Relaxed crystal structures

Ba2PdF6 (Cmce), relaxed in r2SCAN:
{"group": "Cmce", "cell": {"a": 17.075, "b": 6.201, "c": 6.196}, "sites": [["Ba", "8d", 0.3396, 0, 0], ["Pd", "4a", 0, 0, 0], ["F", "8e", 0.25, 0.2442, 0.25], ["F", "16g", 0.0826, 0.1581, 0.8416]]}

Pb2PdF6 (Cmce), relaxed in r2SCAN:
{"group": "Cmce", "cell": {"a": 16.734, "b": 5.92, "c": 5.906}, "sites": [["Pb", "8d", 0.3378, 0, 0], ["Pd", "4a", 0, 0, 0], ["F", "8e", 0.25, 0.2395, 0.25], ["F", "16g", 0.085, 0.1648, 0.8343]]}

Hg2HfF6 (R-3), no spin, relaxed in r2SCAN:
{"group": "R-3", "cell": {"a": 7.679, "c": 8.952}, "sites": [["Hg", "6c", 0, 0, 0.3591], ["Hf", "3a", 0, 0, 0], ["F", "18f", 0.1744, 0.2224, 0.1415]]}

Hg2AsF6 (Cmmm), relaxed in r2SCAN:
{"group": "Cmmm", "cell": {"a": 8.635, "b": 8.123, "c": 5.401}, "sites": [["Hg", "4k", 0, 0, 0.2484], ["As", "2c", 0.5, 0, 0.5], ["F", "4h", 0.2972, 0, 0.5], ["F", "8n", 0, 0.3485, 0.2728]]}

HgZn2F6 (Pnnm), relaxed in r2SCAN:
{"group": "Pnnm", "cell": {"a": 15.108, "b": 4.82, "c": 3.236}, "sites": [["Hg", "2a", 0, 0, 0], ["Zn", "4g", 0.1758, 0.5086, 0.5], ["F", "4g", 0.075, 0.2436, 0.5], ["F", "4g", 0.118, 0.703, 0], ["F", "4g", 0.2322, 0.3069, 0]]}

HgZn2F6 (Pmn21), relaxed in r2SCAN:
{"group": "Pmn2_1", "cell": {"a": 3.232, "b": 15.265, "c": 4.718}, "sites": [["Hg", "2a", 0, 0.0983, 0], ["Zn", "2a", 0.5, 0.275, 0.5093], ["Zn", "2a", 0, 0.4249, 0.0085], ["F", "2a", 0.5, 0.0337, 0.7112], ["F", "2a", 0.5, 0.1775, 0.2289], ["F", "2a", 0, 0.216, 0.7003], ["F", "2a", 0, 0.3335, 0.3115], ["F", "2a", 0.5, 0.3661, 0.8129], ["F", "2a", 0.5, 0.484, 0.2039]]}

HgZn2F6 (Pmn21), relaxed in r2SCAN:
{"group": "Pmn2_1", "cell": {"a": 3.239, "b": 15.163, "c": 4.586}, "sites": [["Hg", "2a", 0, 0.0881, 0], ["Zn", "2a", 0.5, 0.269, 0.5097], ["Zn", "2a", 0, 0.4229, 0.0097], ["F", "2a", 0, 0.0222, 0.5175], ["F", "2a", 0.5, 0.1701, 0.2258], ["F", "2a", 0, 0.2098, 0.7092], ["F", "2a", 0, 0.328, 0.3097], ["F", "2a", 0.5, 0.3639, 0.8094], ["F", "2a", 0.5, 0.4821, 0.2102]]}

Mg2HgF6 (Pmn21), relaxed in r2SCAN:
{"group": "Pmn2_1", "cell": {"a": 3.151, "b": 15.067, "c": 4.573}, "sites": [["Hg", "2a", 0, 0.0899, 0], ["Mg", "2a", 0.5, 0.2722, 0.5148], ["Mg", "2a", 0, 0.4239, 0.0149], ["F", "2a", 0, 0.0242, 0.5221], ["F", "2a", 0.5, 0.1739, 0.2325], ["F", "2a", 0, 0.2131, 0.7109], ["F", "2a", 0, 0.3309, 0.3174], ["F", "2a", 0.5, 0.365, 0.8174], ["F", "2a", 0.5, 0.483, 0.2125]]}
